Relaxed structures from a DFT study of these cases:
- butanethiol adsorbed on TiN(111), with a full layer of F in the places of the next N
- the reaction F* + BuSH → SBu* + HF (BuSH = butanethiol) on TiN(111), with a full layer of F in the places of the next N

They can include metastable forms and reference structures, such as a clean host or a free molecule. Learned potentials proposed many of the starting structures, and made any amorphous part.

A slab (C4F12H10N36O12STi48), relaxed in r2SCAN+rVV10 with the first 48 atoms held:
123
Lattice="10.3475 0 0 -5.1737 8.9612 0 0 0 30" pbc="T T F"
O 1.725 0 6
O 6.898 0 6
O -0.862 1.494 6
O 4.312 1.494 6
O 1.725 2.987 6
O 6.898 2.987 6
O -0.862 4.481 6
O 4.312 4.481 6
O -3.449 5.974 6
O 1.725 5.974 6
O -0.862 7.468 6
O 4.312 7.468 6
Ti 3.449 0 6.95
Ti 8.623 0 6.95
Ti 0.862 1.494 6.95
Ti 6.036 1.494 6.95
Ti -1.725 2.987 6.95
Ti 3.449 2.987 6.95
Ti 0.862 4.481 6.95
Ti 6.036 4.481 6.95
Ti -1.725 5.974 6.95
Ti 3.449 5.974 6.95
Ti -4.312 7.468 6.95
Ti 0.862 7.468 6.95
N 0 0 8.17
N 5.174 0 8.17
N 2.587 1.494 8.17
N 7.761 1.494 8.17
N 0 2.987 8.17
N 5.174 2.987 8.17
N -2.587 4.481 8.17
N 2.587 4.481 8.17
N 0 5.974 8.17
N 5.174 5.974 8.17
N -2.587 7.468 8.17
N 2.587 7.468 8.17
Ti 1.725 0 9.389
Ti 6.898 0 9.389
Ti -0.862 1.494 9.389
Ti 4.312 1.494 9.389
Ti 1.725 2.987 9.389
Ti 6.898 2.987 9.389
Ti -0.862 4.481 9.389
Ti 4.312 4.481 9.389
Ti -3.449 5.974 9.389
Ti 1.725 5.974 9.389
Ti -0.862 7.468 9.389
Ti 4.312 7.468 9.389
N 3.449 0 10.619
N 8.623 0.001 10.62
N 0.862 1.493 10.621
N 6.036 1.492 10.62
N -1.725 2.986 10.619
N 3.448 2.987 10.62
N 0.862 4.479 10.62
N 6.036 4.48 10.62
N -1.725 5.975 10.62
N 3.449 5.974 10.619
N -4.311 7.467 10.62
N 0.862 7.468 10.62
Ti 5.172 0.002 11.868
Ti 2.589 1.494 11.87
Ti 7.761 1.495 11.869
Ti -0.001 2.989 11.868
Ti 5.174 2.986 11.869
Ti -2.584 4.481 11.868
Ti 2.587 4.482 11.868
Ti 0 5.974 11.869
Ti 5.174 5.978 11.869
Ti -2.586 7.469 11.87
Ti 2.589 7.468 11.867
Ti -5.173 8.96 11.87
N 6.897 0 13.083
N -0.863 1.493 13.086
N 4.313 1.491 13.071
N 1.724 2.989 13.083
N 6.899 2.984 13.078
N -0.863 4.478 13.072
N 4.309 4.479 13.083
N -3.449 5.976 13.083
N 1.723 5.972 13.079
N -0.866 7.467 13.084
N 4.313 7.468 13.072
N -3.449 8.959 13.082
Ti 3.449 0.007 14.168
Ti 0.865 1.488 14.168
Ti 6.027 1.493 14.166
Ti -1.726 2.992 14.167
Ti 3.453 2.972 14.164
Ti 0.85 4.48 14.166
Ti 6.037 4.473 14.16
Ti -1.722 5.962 14.167
Ti 3.448 5.98 14.158
Ti 0.858 7.462 14.166
Ti 6.029 7.469 14.169
Ti 3.451 8.951 14.164
F 10.342 0.004 15.421
F 2.586 1.498 15.424
F 7.762 1.494 15.407
F 0 2.985 15.417
F 5.175 2.993 15.424
F 2.593 4.481 15.398
F 7.753 4.483 15.429
F 0.001 5.976 15.425
F 5.168 5.963 15.411
F -2.578 7.465 15.4
F 2.585 7.469 15.422
F 0.003 8.959 15.418
H 1.933 5.986 17.489
H 4.121 7.26 17.49
H 6.437 5.833 17.586
H 1.915 3.454 17.671
H 4.11 4.75 17.681
H 0.463 4.185 18.357
C 2.215 5.471 18.413
C 4.396 6.749 18.415
C 1.546 4.104 18.468
C 3.737 5.381 18.496
S 6.21 6.72 18.569
H 1.845 6.096 19.233
H 4.067 7.383 19.242
H 1.748 3.605 19.418
H 4.035 4.889 19.427

A slab (C4F12H10N36O12STi48), relaxed in r2SCAN+rVV10 with the first 48 atoms held:
123
Lattice="10.3475 0 0 -5.1737 8.9612 0 0 0 30" pbc="T T F"
O 1.725 0 6
O 6.898 0 6
O -0.862 1.494 6
O 4.312 1.494 6
O 1.725 2.987 6
O 6.898 2.987 6
O -0.862 4.481 6
O 4.312 4.481 6
O -3.449 5.974 6
O 1.725 5.974 6
O -0.862 7.468 6
O 4.312 7.468 6
Ti 3.449 0 6.95
Ti 8.623 0 6.95
Ti 0.862 1.494 6.95
Ti 6.036 1.494 6.95
Ti -1.725 2.987 6.95
Ti 3.449 2.987 6.95
Ti 0.862 4.481 6.95
Ti 6.036 4.481 6.95
Ti -1.725 5.974 6.95
Ti 3.449 5.974 6.95
Ti -4.312 7.468 6.95
Ti 0.862 7.468 6.95
N 0 0 8.17
N 5.174 0 8.17
N 2.587 1.494 8.17
N 7.761 1.494 8.17
N 0 2.987 8.17
N 5.174 2.987 8.17
N -2.587 4.481 8.17
N 2.587 4.481 8.17
N 0 5.974 8.17
N 5.174 5.974 8.17
N -2.587 7.468 8.17
N 2.587 7.468 8.17
Ti 1.725 0 9.389
Ti 6.898 0 9.389
Ti -0.862 1.494 9.389
Ti 4.312 1.494 9.389
Ti 1.725 2.987 9.389
Ti 6.898 2.987 9.389
Ti -0.862 4.481 9.389
Ti 4.312 4.481 9.389
Ti -3.449 5.974 9.389
Ti 1.725 5.974 9.389
Ti -0.862 7.468 9.389
Ti 4.312 7.468 9.389
N 8.623 0 10.62
N 0.861 1.493 10.622
N 6.036 1.493 10.618
N -1.725 2.986 10.621
N 3.449 2.987 10.619
N 0.862 4.481 10.618
N 6.036 4.48 10.621
N -1.724 5.975 10.62
N 3.449 5.973 10.62
N -4.311 7.468 10.618
N 0.862 7.467 10.621
N -1.725 8.96 10.621
Ti 5.175 0.003 11.869
Ti 2.588 1.495 11.87
Ti 7.759 1.493 11.869
Ti 0.002 2.991 11.869
Ti 5.174 2.985 11.867
Ti -2.585 4.483 11.868
Ti 2.585 4.48 11.867
Ti 0 5.973 11.869
Ti 5.176 5.978 11.869
Ti -2.588 7.468 11.869
Ti 2.589 7.47 11.869
Ti -5.173 8.96 11.871
N 6.899 -0.001 13.079
N 4.312 1.492 13.076
N 9.483 1.491 13.089
N 1.724 2.989 13.077
N 6.898 2.981 13.078
N -0.862 4.48 13.076
N 4.31 4.479 13.085
N -3.449 5.977 13.078
N 1.722 5.971 13.078
N -0.864 7.467 13.087
N 4.313 7.468 13.077
N -3.45 8.959 13.08
Ti 3.445 0.006 14.168
Ti 0.87 1.493 14.166
Ti 6.031 1.485 14.165
Ti -1.728 2.993 14.167
Ti 3.443 2.973 14.164
Ti 0.854 4.475 14.166
Ti 6.044 4.478 14.157
Ti -1.728 5.962 14.167
Ti 3.445 5.981 14.161
Ti 0.867 7.465 14.166
Ti 6.031 7.466 14.166
Ti 3.444 8.948 14.171
F 0.003 0.008 15.405
F 2.589 1.494 15.432
F 7.758 1.497 15.412
F -0.001 2.986 15.417
F 5.177 2.994 15.404
F 2.588 4.484 15.41
F 7.755 4.482 15.43
F 0 5.976 15.416
F 5.176 5.96 15.408
F -2.587 7.465 15.418
F 2.585 7.461 15.429
F -0.001 8.956 15.417
H 3.514 3.242 17.507
H 3.744 5.762 17.548
H 6.282 6.774 17.604
H 5.568 1.753 17.656
H 5.786 4.289 17.683
H 4.132 0.987 18.338
C 4.107 3.16 18.424
C 4.828 1.819 18.457
C 5.067 4.343 18.51
C 4.344 5.679 18.456
S 5.44 7.127 18.59
H 3.391 3.214 19.252
H 3.661 5.781 19.303
H 5.357 1.682 19.403
H 5.655 4.285 19.431

A slab (C4F12H10N36O12STi48), relaxed in r2SCAN+rVV10 with the first 48 atoms held:
123
Lattice="10.3475 0 0 -5.1737 8.9612 0 0 0 30" pbc="T T F"
O 1.725 0 6
O 6.898 0 6
O -0.862 1.494 6
O 4.312 1.494 6
O 1.725 2.987 6
O 6.898 2.987 6
O -0.862 4.481 6
O 4.312 4.481 6
O -3.449 5.974 6
O 1.725 5.974 6
O -0.862 7.468 6
O 4.312 7.468 6
Ti 3.449 0 6.95
Ti 8.623 0 6.95
Ti 0.862 1.494 6.95
Ti 6.036 1.494 6.95
Ti -1.725 2.987 6.95
Ti 3.449 2.987 6.95
Ti 0.862 4.481 6.95
Ti 6.036 4.481 6.95
Ti -1.725 5.974 6.95
Ti 3.449 5.974 6.95
Ti -4.312 7.468 6.95
Ti 0.862 7.468 6.95
N 0 0 8.17
N 5.174 0 8.17
N 2.587 1.494 8.17
N 7.761 1.494 8.17
N 0 2.987 8.17
N 5.174 2.987 8.17
N -2.587 4.481 8.17
N 2.587 4.481 8.17
N 0 5.974 8.17
N 5.174 5.974 8.17
N -2.587 7.468 8.17
N 2.587 7.468 8.17
Ti 1.725 0 9.389
Ti 6.898 0 9.389
Ti -0.862 1.494 9.389
Ti 4.312 1.494 9.389
Ti 1.725 2.987 9.389
Ti 6.898 2.987 9.389
Ti -0.862 4.481 9.389
Ti 4.312 4.481 9.389
Ti -3.449 5.974 9.389
Ti 1.725 5.974 9.389
Ti -0.862 7.468 9.389
Ti 4.312 7.468 9.389
N 3.449 -0.001 10.619
N 8.623 0 10.62
N 0.862 1.494 10.621
N 6.036 1.493 10.619
N -1.725 2.987 10.62
N 3.449 2.987 10.62
N 0.862 4.48 10.619
N 6.036 4.481 10.621
N -1.725 5.974 10.62
N 3.449 5.973 10.619
N -4.312 7.467 10.619
N 0.862 7.467 10.621
Ti 0 0 11.87
Ti 5.173 0.003 11.868
Ti 2.588 1.494 11.868
Ti 7.761 1.496 11.869
Ti 0 2.99 11.87
Ti 5.174 2.986 11.869
Ti -2.585 4.481 11.87
Ti 2.587 4.482 11.869
Ti -0.001 5.973 11.869
Ti 5.173 5.976 11.869
Ti -2.587 7.469 11.868
Ti 2.59 7.468 11.868
N 6.898 0.001 13.081
N 4.311 1.492 13.076
N 9.483 1.494 13.082
N 1.724 2.986 13.084
N 6.899 2.986 13.078
N -0.862 4.478 13.079
N 4.309 4.48 13.081
N -3.449 5.974 13.084
N 1.726 5.97 13.078
N -0.864 7.467 13.081
N 4.31 7.466 13.077
N -3.451 8.958 13.077
Ti 3.444 0.001 14.16
Ti 0.861 1.487 14.165
Ti 6.033 1.496 14.163
Ti 3.452 2.98 14.166
Ti 8.619 2.987 14.169
Ti 0.858 4.48 14.169
Ti 6.033 4.474 14.165
Ti -1.721 5.965 14.166
Ti 3.448 5.974 14.168
Ti 0.864 7.459 14.159
Ti 6.027 7.467 14.164
Ti 3.449 8.955 14.166
F 0 0 15.421
F 2.586 1.491 15.42
F 7.757 1.491 15.415
F 0.001 2.984 15.414
F 5.177 2.987 15.421
F 2.59 4.478 15.414
F 7.753 4.483 15.418
F 0.008 5.984 15.413
F 5.177 5.974 15.419
F -2.589 7.47 15.415
F 2.583 7.47 15.421
F -0.003 8.956 15.406
H 0.185 7.544 17.546
H 5.53 1.132 17.61
H -2.301 6.422 17.562
H -1.888 8.953 17.642
H 3.419 2.533 17.654
C -0.428 7.599 18.448
C 4.882 1.167 18.491
C 4.1 2.475 18.506
H 4.766 3.339 18.461
C -1.205 8.905 18.499
S -1.464 6.105 18.564
H 0.249 7.522 19.302
H 5.548 1.126 19.36
H 3.498 2.561 19.412
H -1.835 8.916 19.393

A slab (C4F12H10N36O12STi48), relaxed in r2SCAN+rVV10 with the first 48 atoms held:
123
Lattice="10.3475 0 0 -5.1737 8.9612 0 0 0 30" pbc="T T F"
O 1.725 0 6
O 6.898 0 6
O -0.862 1.494 6
O 4.312 1.494 6
O 1.725 2.987 6
O 6.898 2.987 6
O -0.862 4.481 6
O 4.312 4.481 6
O -3.449 5.974 6
O 1.725 5.974 6
O -0.862 7.468 6
O 4.312 7.468 6
Ti 3.449 0 6.95
Ti 8.623 0 6.95
Ti 0.862 1.494 6.95
Ti 6.036 1.494 6.95
Ti -1.725 2.987 6.95
Ti 3.449 2.987 6.95
Ti 0.862 4.481 6.95
Ti 6.036 4.481 6.95
Ti -1.725 5.974 6.95
Ti 3.449 5.974 6.95
Ti -4.312 7.468 6.95
Ti 0.862 7.468 6.95
N 0 0 8.17
N 5.174 0 8.17
N 2.587 1.494 8.17
N 7.761 1.494 8.17
N 0 2.987 8.17
N 5.174 2.987 8.17
N -2.587 4.481 8.17
N 2.587 4.481 8.17
N 0 5.974 8.17
N 5.174 5.974 8.17
N -2.587 7.468 8.17
N 2.587 7.468 8.17
Ti 1.725 0 9.389
Ti 6.898 0 9.389
Ti -0.862 1.494 9.389
Ti 4.312 1.494 9.389
Ti 1.725 2.987 9.389
Ti 6.898 2.987 9.389
Ti -0.862 4.481 9.389
Ti 4.312 4.481 9.389
Ti -3.449 5.974 9.389
Ti 1.725 5.974 9.389
Ti -0.862 7.468 9.389
Ti 4.312 7.468 9.389
N 3.45 -0.001 10.621
N 8.623 0 10.621
N 0.862 1.493 10.62
N 6.035 1.493 10.618
N -1.724 2.986 10.621
N 3.45 2.987 10.621
N 0.862 4.48 10.618
N 6.035 4.481 10.62
N -1.725 5.974 10.622
N 3.45 5.974 10.621
N -4.312 7.467 10.618
N 0.861 7.468 10.62
Ti 0.003 -0.001 11.869
Ti 5.176 0.002 11.87
Ti 2.586 1.494 11.869
Ti 7.757 1.494 11.867
Ti 0.004 2.989 11.868
Ti 5.178 2.987 11.869
Ti -2.588 4.482 11.868
Ti 2.585 4.482 11.869
Ti 0.003 5.973 11.868
Ti 5.177 5.976 11.868
Ti -2.59 7.47 11.871
Ti 2.585 7.469 11.87
N 6.893 -0.001 13.077
N -0.862 1.493 13.085
N 4.313 1.491 13.086
N 1.723 2.987 13.077
N 6.894 2.985 13.072
N -0.86 4.478 13.082
N 4.315 4.483 13.083
N 1.722 5.973 13.074
N 6.894 5.974 13.079
N -0.862 7.466 13.086
N 4.314 7.466 13.085
N -3.45 8.957 13.074
Ti 0.874 1.486 14.161
Ti 6.042 1.492 14.168
Ti 3.443 2.986 14.163
Ti 8.607 2.988 14.161
Ti 0.869 4.48 14.163
Ti 6.046 4.473 14.167
Ti -1.735 5.967 14.165
Ti 3.438 5.973 14.166
Ti -4.305 7.467 14.171
Ti 0.87 7.462 14.166
Ti -1.736 8.958 14.17
Ti 3.437 8.955 14.164
F 10.332 0.008 15.409
F 2.593 1.507 15.415
F 7.769 1.495 15.427
F -0.003 2.983 15.402
F 5.171 2.988 15.414
F -2.581 4.478 15.432
F 2.59 4.479 15.425
F -0.005 5.972 15.412
F 5.171 5.971 15.407
F -2.579 7.458 15.418
F 2.588 7.468 15.428
F 0.001 8.96 15.41
H -0.474 1.632 17.557
H 1.662 2.943 17.553
H -0.509 4.199 17.593
H 1.663 5.507 17.622
S 1.149 0.124 18.325
C 0.179 1.663 18.433
C 1.013 2.933 18.435
C 0.155 4.195 18.464
C 0.992 5.467 18.482
H 0.364 6.36 18.456
H -0.466 1.614 19.313
H 1.681 2.926 19.305
H -0.499 4.17 19.343
H 1.61 5.516 19.382
H 1.826 0.29 19.473

A slab (C4F12H10N36O12STi48), relaxed in r2SCAN+rVV10 with the first 48 atoms held:
123
Lattice="10.3475 0 0 -5.1737 8.9612 0 0 0 30" pbc="T T F"
O 1.725 0 6
O 6.898 0 6
O -0.862 1.494 6
O 4.312 1.494 6
O 1.725 2.987 6
O 6.898 2.987 6
O -0.862 4.481 6
O 4.312 4.481 6
O -3.449 5.974 6
O 1.725 5.974 6
O -0.862 7.468 6
O 4.312 7.468 6
Ti 3.449 0 6.95
Ti 8.623 0 6.95
Ti 0.862 1.494 6.95
Ti 6.036 1.494 6.95
Ti -1.725 2.987 6.95
Ti 3.449 2.987 6.95
Ti 0.862 4.481 6.95
Ti 6.036 4.481 6.95
Ti -1.725 5.974 6.95
Ti 3.449 5.974 6.95
Ti -4.312 7.468 6.95
Ti 0.862 7.468 6.95
N 0 0 8.17
N 5.174 0 8.17
N 2.587 1.494 8.17
N 7.761 1.494 8.17
N 0 2.987 8.17
N 5.174 2.987 8.17
N -2.587 4.481 8.17
N 2.587 4.481 8.17
N 0 5.974 8.17
N 5.174 5.974 8.17
N -2.587 7.468 8.17
N 2.587 7.468 8.17
Ti 1.725 0 9.389
Ti 6.898 0 9.389
Ti -0.862 1.494 9.389
Ti 4.312 1.494 9.389
Ti 1.725 2.987 9.389
Ti 6.898 2.987 9.389
Ti -0.862 4.481 9.389
Ti 4.312 4.481 9.389
Ti -3.449 5.974 9.389
Ti 1.725 5.974 9.389
Ti -0.862 7.468 9.389
Ti 4.312 7.468 9.389
N 3.45 -0.001 10.622
N 8.624 0 10.62
N 0.862 1.493 10.62
N 6.036 1.493 10.618
N -1.724 2.986 10.622
N 3.45 2.987 10.62
N 0.861 4.48 10.618
N 6.036 4.48 10.62
N -1.724 5.974 10.621
N 3.449 5.973 10.621
N -4.311 7.468 10.618
N 0.861 7.467 10.62
Ti 5.177 0.003 11.871
Ti 2.587 1.496 11.871
Ti 7.759 1.493 11.868
Ti 0.004 2.989 11.869
Ti 5.176 2.986 11.867
Ti -2.587 4.484 11.869
Ti 2.584 4.48 11.868
Ti 0.001 5.973 11.869
Ti 5.178 5.977 11.867
Ti -2.59 7.467 11.869
Ti 2.586 7.471 11.868
Ti -5.171 8.96 11.87
N 6.897 -0.001 13.076
N -0.862 1.491 13.086
N 4.313 1.494 13.083
N 1.723 2.987 13.076
N 6.896 2.983 13.075
N -0.862 4.481 13.082
N 4.312 4.48 13.083
N 1.719 5.972 13.074
N 6.897 5.974 13.076
N -0.861 7.465 13.087
N 4.315 7.468 13.082
N -3.451 8.96 13.078
Ti 0.87 1.494 14.166
Ti 6.039 1.487 14.166
Ti 3.441 2.982 14.164
Ti 8.615 2.99 14.165
Ti 0.864 4.473 14.165
Ti 6.045 4.476 14.161
Ti -1.736 5.968 14.17
Ti 3.436 5.976 14.157
Ti -4.305 7.464 14.169
Ti 0.872 7.466 14.168
Ti -1.731 8.96 14.167
Ti 3.439 8.953 14.166
F 5.173 0 15.413
F 10.342 0.002 15.415
F 2.59 1.497 15.426
F 7.763 1.494 15.419
F -0.005 2.986 15.414
F 5.176 2.99 15.412
F 2.592 4.486 15.413
F 7.757 4.478 15.429
F 0.002 5.972 15.41
F 5.16 5.968 15.402
F -2.579 7.471 15.414
F 2.594 7.464 15.433
H 3.717 3.158 17.532
H 1.316 3.973 17.644
H 5.645 4.784 17.594
H 4.987 7.44 17.576
H 3.261 5.616 17.683
H 1.51 2.367 18.35
C 3.298 3.602 18.442
C 1.786 3.417 18.458
C 3.709 5.069 18.521
C 5.217 5.249 18.485
S 5.76 6.986 18.577
H 3.746 3.054 19.278
H 1.357 3.782 19.394
H 5.683 4.775 19.352
H 3.31 5.525 19.432

A slab (F12N36O12Ti48), relaxed in r2SCAN+rVV10 with the first 48 atoms held:
108
Lattice="10.3475 0 0 -5.1737 8.9612 0 0 0 30" pbc="T T F"
O 1.725 0 6
O 6.898 0 6
O -0.862 1.494 6
O 4.311 1.494 6
O 1.725 2.987 6
O 6.898 2.987 6
O -0.862 4.481 6
O 4.311 4.481 6
O -3.449 5.974 6
O 1.725 5.974 6
O -0.862 7.468 6
O 4.312 7.468 6
Ti 3.449 0 6.95
Ti 8.623 0 6.95
Ti 0.862 1.494 6.95
Ti 6.036 1.494 6.95
Ti -1.725 2.987 6.95
Ti 3.449 2.987 6.95
Ti 0.862 4.481 6.95
Ti 6.036 4.481 6.95
Ti -1.725 5.974 6.95
Ti 3.449 5.974 6.95
Ti -4.311 7.468 6.95
Ti 0.862 7.468 6.95
N 0 0 8.169
N 5.174 0 8.169
N 2.587 1.494 8.169
N 7.761 1.494 8.169
N 0 2.987 8.169
N 5.174 2.987 8.169
N -2.587 4.481 8.169
N 2.587 4.481 8.169
N 0 5.974 8.169
N 5.174 5.974 8.169
N -2.587 7.468 8.169
N 2.587 7.468 8.169
Ti 1.725 0 9.389
Ti 6.898 0 9.389
Ti -0.862 1.494 9.389
Ti 4.311 1.494 9.389
Ti 1.725 2.987 9.389
Ti 6.898 2.987 9.389
Ti -0.862 4.481 9.389
Ti 4.311 4.481 9.389
Ti -3.449 5.974 9.389
Ti 1.725 5.974 9.389
Ti -0.862 7.468 9.389
Ti 4.312 7.468 9.389
N 3.449 -0.001 10.619
N 0.862 1.493 10.619
N 6.035 1.493 10.621
N -1.725 2.987 10.619
N 3.449 2.986 10.62
N 0.862 4.48 10.621
N 6.036 4.48 10.619
N -1.725 5.973 10.62
N 3.448 5.974 10.619
N -4.312 7.467 10.621
N 0.862 7.467 10.619
N 3.449 8.96 10.62
Ti 0 0.002 11.869
Ti 5.174 -0.001 11.869
Ti 2.587 1.494 11.867
Ti 7.762 1.495 11.868
Ti 0 2.987 11.87
Ti 5.174 2.989 11.871
Ti -2.587 4.481 11.869
Ti 2.589 4.482 11.869
Ti 0.001 5.976 11.867
Ti 5.173 5.974 11.867
Ti -2.586 7.469 11.87
Ti 2.587 7.469 11.87
N 1.724 0 13.08
N 4.309 1.491 13.081
N 9.485 1.492 13.076
N 1.724 2.985 13.082
N 6.898 2.987 13.08
N -0.864 4.479 13.082
N 4.311 4.48 13.076
N 1.725 5.974 13.08
N 6.898 5.971 13.082
N -0.863 7.467 13.076
N 4.309 7.466 13.081
N 1.724 8.959 13.083
Ti 8.623 0.001 14.165
Ti 0.856 1.488 14.165
Ti 6.035 1.493 14.165
Ti 3.451 2.987 14.165
Ti 8.621 2.977 14.165
Ti 0.86 4.48 14.165
Ti 6.028 4.475 14.166
Ti -1.723 5.976 14.165
Ti 3.449 5.966 14.166
Ti 0.855 7.461 14.165
Ti 6.035 7.465 14.165
Ti -1.727 8.953 14.165
F 5.174 0.001 15.416
F 2.587 1.494 15.412
F 7.759 1.492 15.421
F 0.001 2.989 15.417
F 5.174 2.985 15.422
F -2.586 4.481 15.41
F 2.585 4.48 15.419
F 0 5.972 15.422
F 5.174 5.976 15.418
F -2.588 7.466 15.42
F 2.587 7.468 15.411
F -5.174 8.959 15.42

A slab (C4F11H9N36O12STi48), relaxed in r2SCAN+rVV10 with the first 48 atoms held:
121
Lattice="10.3475 0 0 -5.1737 8.9612 0 0 0 30" pbc="T T F"
O 1.725 0 6
O 6.898 0 6
O -0.862 1.494 6
O 4.311 1.494 6
O 1.725 2.987 6
O 6.898 2.987 6
O -0.862 4.481 6
O 4.311 4.481 6
O -3.449 5.974 6
O 1.725 5.974 6
O -0.862 7.468 6
O 4.312 7.468 6
Ti 3.449 0 6.95
Ti 8.623 0 6.95
Ti 0.862 1.494 6.95
Ti 6.036 1.494 6.95
Ti -1.725 2.987 6.95
Ti 3.449 2.987 6.95
Ti 0.862 4.481 6.95
Ti 6.036 4.481 6.95
Ti -1.725 5.974 6.95
Ti 3.449 5.974 6.95
Ti -4.311 7.468 6.95
Ti 0.862 7.468 6.95
N 0 0 8.169
N 5.174 0 8.169
N 2.587 1.494 8.169
N 7.761 1.494 8.169
N 0 2.987 8.169
N 5.174 2.987 8.169
N -2.587 4.481 8.169
N 2.587 4.481 8.169
N 0 5.974 8.169
N 5.174 5.974 8.169
N -2.587 7.468 8.169
N 2.587 7.468 8.169
Ti 1.725 0 9.389
Ti 6.898 0 9.389
Ti -0.862 1.494 9.389
Ti 4.311 1.494 9.389
Ti 1.725 2.987 9.389
Ti 6.898 2.987 9.389
Ti -0.862 4.481 9.389
Ti 4.311 4.481 9.389
Ti -3.449 5.974 9.389
Ti 1.725 5.974 9.389
Ti -0.862 7.468 9.389
Ti 4.312 7.468 9.389
N 8.625 0 10.621
N 0.858 1.494 10.624
N 6.02 1.492 10.615
N -1.722 2.987 10.618
N 3.45 2.989 10.627
N 0.87 4.466 10.615
N 6.034 4.479 10.619
N -1.725 5.976 10.621
N 3.449 5.972 10.618
N -4.304 7.482 10.615
N 0.861 7.47 10.619
N -1.723 8.958 10.624
Ti 2.584 1.491 11.834
Ti 7.738 1.497 11.824
Ti 0.015 5.958 11.825
Ti 5.186 5.994 11.825
Ti 5.176 -0.001 11.884
Ti -0.001 2.988 11.883
Ti 5.178 2.989 11.882
Ti 2.586 4.484 11.882
Ti 7.759 4.48 11.875
Ti -2.588 7.465 11.882
Ti 2.587 7.465 11.875
Ti 5.172 8.959 11.882
N 1.725 -0.001 13.086
N -0.849 1.494 13.1
N 4.312 1.491 13.093
N 1.722 2.985 13.09
N 6.887 2.985 13.055
N -0.858 4.472 13.063
N 4.306 4.472 13.101
N -3.448 5.982 13.06
N 1.728 5.963 13.054
N -0.869 7.48 13.102
N 4.317 7.472 13.064
N 1.715 8.959 13.059
Ti 6.057 4.501 14.148
Ti -1.715 5.946 14.15
Ti 3.453 5.999 14.149
Ti 3.416 8.959 14.15
Ti 6.074 1.493 14.163
Ti 8.584 2.985 14.15
Ti 0.848 4.511 14.163
Ti 0.881 7.433 14.15
Ti 6.024 7.442 14.164
Ti 3.401 0.075 14.262
Ti 0.951 1.488 14.258
Ti 3.4 2.908 14.253
F 7.771 1.492 15.435
F -0.077 3.03 15.388
F 5.25 3.03 15.39
F -2.584 4.481 15.427
F 2.588 4.568 15.401
F -0.008 5.982 15.43
F 5.167 5.964 15.422
F -2.585 7.382 15.399
F 2.587 7.47 15.427
F 0.077 8.917 15.389
F 5.097 8.918 15.394
S 2.584 1.504 15.985
C 2.635 1.698 17.823
H 3.8 3.496 17.76
H 4.753 2.031 17.895
H 1.692 2.178 18.094
H 2.65 0.687 18.233
C 3.838 2.517 18.248
H 5.034 4.543 19.736
C 3.899 2.698 19.761
H 6.029 3.093 19.85
H 2.971 3.164 20.109
H 3.952 1.717 20.244
C 5.092 3.548 20.18
H 5.139 3.666 21.263

A slab (C4F11H9N36O12STi48), relaxed in r2SCAN+rVV10 with the first 48 atoms held:
121
Lattice="10.3475 0 0 -5.1737 8.9612 0 0 0 30" pbc="T T F"
O 1.725 0 6
O 6.898 0 6
O -0.862 1.494 6
O 4.312 1.494 6
O 1.725 2.987 6
O 6.898 2.987 6
O -0.862 4.481 6
O 4.312 4.481 6
O -3.449 5.974 6
O 1.725 5.974 6
O -0.862 7.468 6
O 4.312 7.468 6
Ti 3.449 0 6.95
Ti 8.623 0 6.95
Ti 0.862 1.494 6.95
Ti 6.036 1.494 6.95
Ti -1.725 2.987 6.95
Ti 3.449 2.987 6.95
Ti 0.862 4.481 6.95
Ti 6.036 4.481 6.95
Ti -1.725 5.974 6.95
Ti 3.449 5.974 6.95
Ti -4.312 7.468 6.95
Ti 0.862 7.468 6.95
N 0 0 8.169
N 5.174 0 8.169
N 2.587 1.494 8.169
N 7.761 1.494 8.169
N 0 2.987 8.169
N 5.174 2.987 8.169
N -2.587 4.481 8.169
N 2.587 4.481 8.169
N 0 5.974 8.169
N 5.174 5.974 8.169
N -2.587 7.468 8.169
N 2.587 7.468 8.169
Ti 1.725 0 9.389
Ti 6.898 0 9.389
Ti -0.862 1.494 9.389
Ti 4.312 1.494 9.389
Ti 1.725 2.987 9.389
Ti 6.898 2.987 9.389
Ti -0.862 4.481 9.389
Ti 4.312 4.481 9.389
Ti -3.449 5.974 9.389
Ti 1.725 5.974 9.389
Ti -0.862 7.468 9.389
Ti 4.312 7.468 9.389
N 8.625 0 10.621
N 0.859 1.494 10.625
N 6.021 1.493 10.614
N -1.722 2.987 10.619
N 3.45 2.989 10.627
N 0.87 4.466 10.615
N 6.034 4.479 10.618
N -1.724 5.976 10.621
N 3.449 5.972 10.619
N -4.304 7.481 10.614
N 0.861 7.469 10.619
N -1.723 8.959 10.625
Ti 2.584 1.492 11.837
Ti 7.737 1.497 11.827
Ti 0.016 5.956 11.827
Ti 5.187 5.995 11.827
Ti 5.176 0.001 11.882
Ti -0.001 2.99 11.882
Ti 5.178 2.988 11.881
Ti 2.586 4.485 11.881
Ti 7.758 4.48 11.874
Ti -2.588 7.465 11.881
Ti 2.586 7.466 11.874
Ti 5.173 8.959 11.882
N 1.724 0.001 13.086
N -0.849 1.493 13.101
N 4.312 1.492 13.095
N 1.723 2.985 13.09
N 6.888 2.985 13.053
N -0.858 4.472 13.065
N 4.307 4.47 13.102
N -3.448 5.982 13.059
N 1.727 5.963 13.054
N -0.868 7.478 13.1
N 4.317 7.473 13.065
N 1.715 8.96 13.059
Ti 6.059 4.499 14.147
Ti -1.717 5.947 14.15
Ti 3.452 5.998 14.149
Ti 0.883 7.435 14.148
Ti 6.074 1.495 14.163
Ti 8.583 2.985 14.15
Ti 0.85 4.508 14.164
Ti 6.025 7.444 14.163
Ti 3.416 8.958 14.151
Ti 3.398 0.074 14.258
Ti 0.95 1.488 14.261
Ti 3.402 2.909 14.257
F 7.772 1.492 15.435
F -0.077 3.03 15.387
F 5.251 3.033 15.393
F -2.584 4.481 15.429
F 2.589 4.566 15.401
F -0.007 5.983 15.427
F 5.168 5.964 15.418
F -2.584 7.381 15.401
F 2.587 7.469 15.428
F 0.078 8.914 15.386
F 5.097 8.917 15.395
S 2.59 1.494 15.985
C 2.708 1.505 17.828
H 4.718 0.756 17.85
H 4.604 2.506 17.867
H 2.226 0.585 18.162
H 2.116 2.359 18.161
C 4.156 1.594 18.273
C 4.285 1.589 19.793
H 6.317 0.837 19.851
H 6.204 2.595 19.864
H 3.83 0.676 20.194
C 5.739 1.679 20.237
H 3.716 2.426 20.21
H 5.827 1.676 21.324
